Relaxed point defects in FeAl (P4/mmm)

Each is one defect in a periodic cell, named by the atoms that it adds and removes. Nearby atoms may have rearranged, and its site needn't be the most stable one. Unless it was free, the lattice is the bulk crystal's, which may come from another functional.

One Fe vacancy (Al32Fe31, net moment 2.7 μB), relaxed in r2SCAN:
63
Lattice="0 -10.4924 0 -10.4924 0 0 5.2462 5.2462 -7.4275" pbc="T T T"
Al -3.934 -3.934 -5.627
Al -1.311 -3.929 -5.566
Al 1.311 -3.929 -5.566
Al 3.934 -3.934 -5.627
Al -3.929 -1.311 -5.566
Al -1.307 -1.307 -5.56
Al 1.307 -1.307 -5.56
Al 3.929 -1.311 -5.566
Al -3.929 1.311 -5.566
Al -1.307 1.307 -5.56
Al 1.307 1.307 -5.56
Al 3.929 1.311 -5.566
Al -3.934 3.934 -5.627
Al -1.311 3.929 -5.566
Al 1.311 3.929 -5.566
Al 3.934 3.934 -5.627
Fe -5.246 -5.246 -3.778
Fe 0 -7.878 -3.699
Fe -2.632 -5.246 -3.729
Fe 0 -5.246 -3.714
Fe 2.632 -5.246 -3.729
Fe -5.246 -2.632 -3.729
Fe -2.623 -2.623 -3.714
Fe 0 -2.614 -3.699
Fe 2.623 -2.623 -3.714
Fe -7.878 0 -3.699
Fe -5.246 0 -3.714
Fe -2.614 0 -3.699
Fe -5.246 2.632 -3.729
Fe -2.623 2.623 -3.714
Fe 2.623 2.623 -3.714
Fe 0 0 -3.65
Al -6.557 -9.175 -1.862
Al -3.935 -9.175 -1.862
Al -9.175 -6.557 -1.862
Al -6.553 -6.553 -1.868
Al -3.939 -6.553 -1.868
Al -1.317 -6.557 -1.862
Al -9.175 -3.935 -1.862
Al -6.553 -3.939 -1.868
Al -3.939 -3.939 -1.868
Al -1.317 -3.935 -1.862
Al -6.557 -1.317 -1.862
Al -3.935 -1.317 -1.862
Al -9.181 -9.181 -1.801
Al -1.312 -9.181 -1.801
Al -9.181 -1.312 -1.801
Al -1.312 -1.312 -1.801
Fe -7.863 -7.863 0
Fe -5.246 -7.875 0
Fe -2.629 -7.863 0
Fe 0 -7.828 0
Fe -7.875 -5.246 0
Fe -5.246 -5.246 0
Fe -2.617 -5.246 0
Fe 0 -5.246 0
Fe 0 -2.664 0
Fe -7.863 -2.629 0
Fe -5.246 -2.617 0
Fe -2.629 -2.629 0
Fe -7.828 0 0
Fe -5.246 0 0
Fe -2.664 0 0

One Al vacancy (Al31Fe32), relaxed in r2SCAN:
63
Lattice="0 -10.4924 0 -10.4924 0 0 5.2462 5.2462 -7.4275" pbc="T T T"
Fe -0.004 -5.234 -7.418
Fe 2.627 -5.234 -7.418
Fe -0.004 -2.635 -7.418
Fe 2.627 -2.635 -7.418
Fe -5.234 -0.004 -7.418
Fe -2.635 -0.004 -7.418
Fe -0.005 -0.005 -7.424
Fe 2.628 -0.005 -7.424
Fe -5.234 2.627 -7.418
Fe -2.635 2.627 -7.418
Fe -0.005 2.628 -7.424
Fe 2.628 2.628 -7.424
Al 1.312 -6.553 -5.571
Al -6.544 -6.544 -5.571
Al -1.325 -6.544 -5.571
Al -3.935 -6.375 -5.57
Al -6.375 -3.935 -5.57
Al -1.495 -3.935 -5.57
Al 1.312 -3.935 -5.57
Al -3.935 -1.495 -5.57
Al -6.544 -1.325 -5.571
Al -1.325 -1.325 -5.571
Al 1.312 -1.316 -5.571
Al -6.553 1.312 -5.571
Al -3.935 1.312 -5.57
Al -1.316 1.312 -5.571
Al 1.312 1.312 -5.571
Fe -7.864 -7.864 -3.717
Fe -0.005 -7.864 -3.717
Fe -5.247 -5.247 -3.68
Fe -2.622 -5.247 -3.68
Fe -0.004 -5.235 -3.722
Fe 2.627 -5.235 -3.722
Fe -5.247 -2.622 -3.68
Fe -2.622 -2.622 -3.68
Fe -0.004 -2.634 -3.722
Fe 2.627 -2.634 -3.722
Fe -7.864 -0.005 -3.717
Fe -5.235 -0.004 -3.722
Fe -2.634 -0.004 -3.722
Fe -0.005 -0.005 -3.717
Fe -5.235 2.627 -3.722
Fe -2.634 2.627 -3.722
Al -6.558 -6.558 -1.856
Al -1.311 -6.558 -1.856
Al 1.312 -6.555 -1.868
Al -3.935 -3.935 -1.856
Al 1.312 -3.935 -1.857
Al -6.558 -1.311 -1.856
Al -1.311 -1.311 -1.856
Al 1.312 -1.315 -1.868
Al -6.555 1.312 -1.868
Al -3.935 1.312 -1.857
Al -1.315 1.312 -1.868
Al 1.312 1.312 -1.858
Al -3.935 -6.561 -1.846
Al -6.561 -3.935 -1.846
Al -1.308 -3.935 -1.846
Al -3.935 -1.308 -1.846
Fe -7.869 -7.869 -0.033
Fe 0 -7.869 -0.033
Fe -7.869 0 -0.033
Fe 0 0 -0.033
